Relaxed surfaces of As3In2I5Zn4 (Cmm2)

Miller indices refer to the conventional cell with roughly a = 8.4 Å, b = 8.4 Å, c = 12.2 Å. A slab's termination, or an adsorbate's site, needn't be the most stable one. Unless it was free, the lattice is the bulk crystal's, which may come from another functional.

A (001) slab (3 As, 5 I, 2 In and 4 Zn atoms), relaxed in r2SCAN+rVV10 with the first 6 atoms held:
14
Lattice="5.9942 0 0 0.044 5.994 0 0 0 23.5377" pbc="T T F"
I 3.019 2.997 10.141
As 0 0 10.237
In 4.667 1.337 12.056
In 1.371 4.657 12.056
As 2.997 0 13.492
As 0.022 2.997 13.492
I 2.997 0 7.153
I 0.022 2.997 7.153
Zn 1.299 1.289 8.727
Zn 4.739 4.705 8.727
Zn 1.541 1.53 14.738
Zn 4.497 4.464 14.738
I 0 0 16.296
I 3.019 2.997 16.372

A (010) slab (9 As, 15 I, 6 In and 12 Zn atoms), relaxed in r2SCAN+rVV10:
42
Lattice="8.5081 0 0 0 12.1252 0 0 0 27.0089" pbc="T T F"
As 2.18 0.138 6.721
I 6.287 5.971 7.04
In 0.895 10.468 7.622
Zn 2.101 0.912 8.989
I 4.132 2.802 8.995
I 8.435 2.846 9.161
Zn 6.606 7.162 9.175
I 4.216 8.826 9.159
As 8.429 8.79 9.323
Zn 6.273 1.702 9.84
Zn 1.933 7.727 9.913
In 8.464 10.722 11.117
As 2.058 0.065 11.321
I 2.195 5.696 11.433
I 6.426 5.821 11.435
As 6.265 12.03 11.399
In 4.096 10.617 11.519
Zn 6.351 1.109 13.504
Zn 2.016 1.188 13.504
I 4.211 2.768 13.504
I 8.41 2.807 13.504
Zn 2.49 7.28 13.504
Zn 6.072 7.381 13.504
I 0.014 8.814 13.504
As 4.226 8.896 13.504
In 4.096 10.617 15.49
I 2.195 5.696 15.576
I 6.426 5.821 15.574
As 6.265 12.03 15.61
As 2.058 0.065 15.688
In 8.464 10.722 15.892
Zn 1.933 7.727 17.096
Zn 6.273 1.702 17.169
As 8.429 8.79 17.686
I 8.435 2.846 17.848
Zn 6.606 7.162 17.834
I 4.216 8.826 17.85
Zn 2.101 0.912 18.02
I 4.132 2.802 18.013
In 0.895 10.468 19.387
I 6.287 5.971 19.969
As 2.18 0.138 20.288

A (113) slab (24 As, 40 I, 16 In and 32 Zn atoms), relaxed in r2SCAN+rVV10 with the first 40 atoms held:
112
Lattice="11.9884 0 0 -0.132 21.6882 0 0 0 27.8376" pbc="T T F"
I -0.066 10.701 11.409
I 5.928 10.701 11.409
As 2.997 0.002 11.624
As 8.991 0.002 11.624
Zn 1.206 12.981 11.727
Zn 7.2 12.981 11.727
Zn 4.454 1.956 11.788
Zn 10.448 1.956 11.788
I 2.975 4.094 12.333
I 8.969 4.094 12.333
As -0.088 14.9 12.277
As 5.906 14.9 12.277
In 1.239 17.026 13.037
In 7.234 17.026 13.037
I 2.953 8.216 13.085
I 8.947 8.216 13.085
As -0.11 19.205 13.3
As 5.884 19.205 13.3
Zn 1.408 21.109 13.498
Zn 7.402 21.109 13.498
Zn 4.656 10.141 13.642
Zn 10.651 10.141 13.642
I 2.931 12.362 13.872
I 8.925 12.362 13.872
I 0 1.58 13.965
I 5.994 1.58 13.965
In 4.579 14.808 14.532
In 10.573 14.808 14.532
I -0.022 5.731 14.76
I 5.972 5.731 14.76
As 2.909 16.72 14.975
As 8.903 16.72 14.975
Zn 1.25 8.011 15.078
Zn 7.244 8.011 15.078
Zn 4.366 18.675 15.139
Zn 10.36 18.675 15.139
As -0.044 9.931 15.628
As 5.95 9.931 15.628
I 2.887 20.813 15.684
I 8.881 20.813 15.684
I 3.038 0.714 7.179
As 2.638 5.001 7.871
As 8.651 4.968 7.854
I 5.829 15.677 8.123
I 11.801 15.668 8.099
In 4.215 3.137 8.395
In 10.47 3.493 8.615
As 5.592 19.994 8.678
As 11.561 20.066 8.662
I 3.17 9.102 8.942
I 9.145 9.102 8.879
Zn 0.597 18.006 8.919
Zn 3.858 6.686 9.015
Zn 9.849 6.709 8.989
Zn 6.681 17.974 9.021
In 1.45 0.14 9.521
I 2.891 13.141 9.72
I 8.888 13.128 9.718
In 7.201 0.138 9.774
As 6.081 2.465 9.994
Zn 1.616 4.402 10.006
Zn 7.573 4.423 10.005
As 0.168 2.387 10.091
Zn 10.517 15.055 10.348
Zn 4.515 15.075 10.353
I 8.883 17.35 10.52
I 2.833 17.361 10.47
I -0.013 6.523 10.578
I 6.005 6.528 10.587
In 4.6 19.856 11.131
In 10.666 19.908 11.114
I 3.107 3.222 16.323
In 1.262 12.072 16.334
In 7.255 12.076 16.335
I 9.038 3.239 16.46
As -0.073 14.249 16.659
As 5.919 14.259 16.665
Zn 7.499 16.12 16.872
Zn 1.459 16.156 16.863
Zn 5.026 4.918 17.051
Zn 10.853 5.035 17.063
I 2.97 7.362 17.226
I 8.914 7.362 17.28
I -0.078 18.286 17.304
I 5.913 18.306 17.362
In 4.587 9.795 17.879
In 10.575 9.792 17.874
I 6.063 0.845 18.052
Zn 1.245 3.349 18.072
I 0.454 0.776 18.248
As 2.966 11.782 18.261
As 8.948 11.769 18.272
Zn 4.371 13.783 18.498
Zn 10.378 13.757 18.492
Zn 7.436 3.124 18.585
I 8.886 15.839 19.108
I 2.911 15.883 19.074
In 0.69 7.114 19.187
As 5.714 4.646 19.296
As 11.775 4.756 19.262
In 6.576 7.014 19.294
Zn 10.172 0.631 19.367
Zn 6.476 20.397 19.41
Zn 1.169 11.121 19.688
Zn 7.153 11.089 19.696
I 9.089 19.99 19.702
As 5.717 9.234 20.183
As 11.738 9.255 20.17
I 9.017 2.466 20.675
I 5.858 13.198 20.674
I 11.866 13.227 20.675
I 5.045 19.6 21.252

A (112) slab (9 As, 15 I, 6 In and 12 Zn atoms), relaxed in r2SCAN+rVV10 with the first 14 atoms held:
42
Lattice="5.9942 0 0 -0.088 17.0509 0 0 0 25.3916" pbc="T T F"
Zn 4.41 6.165 11.434
I 2.887 16.777 11.432
I 2.931 8.368 11.548
I 2.909 12.557 11.475
In 4.623 2.255 11.598
Zn 4.612 14.554 11.643
As 2.953 4.216 11.657
Zn 1.206 12.748 13.47
Zn 1.496 4.015 13.609
I 5.95 6.224 13.643
I 5.928 10.45 13.606
As 5.906 14.739 13.632
As 5.972 2.109 13.789
In 1.239 16.972 13.959
As 2.565 8.376 6.952
I 2.945 4.049 7.053
I 3.124 12.621 7.094
I 2.756 16.848 7.198
Zn 3.792 10.293 7.686
Zn 4.14 1.899 7.909
In 4.338 6.948 7.911
Zn 1.599 8.278 9.216
I 5.924 10.404 9.283
I 5.845 14.62 9.308
Zn 1.07 16.873 9.272
As 5.97 1.892 9.365
In 1.339 4.116 9.631
As 0.075 6.364 9.637
I 3.041 8.429 15.624
Zn 4.427 2.013 15.696
I 2.891 12.546 15.708
I 2.934 4.161 15.821
As 3.025 0 15.894
In 4.528 15.003 15.877
Zn 5.049 10.022 16.061
Zn 1.107 16.663 17.398
In 0.597 12.576 17.749
Zn 1.531 8.633 17.819
I 5.926 1.897 17.916
As 5.692 14.915 18.223
As 5.813 10.245 18.287
I 1.702 6.554 19.135
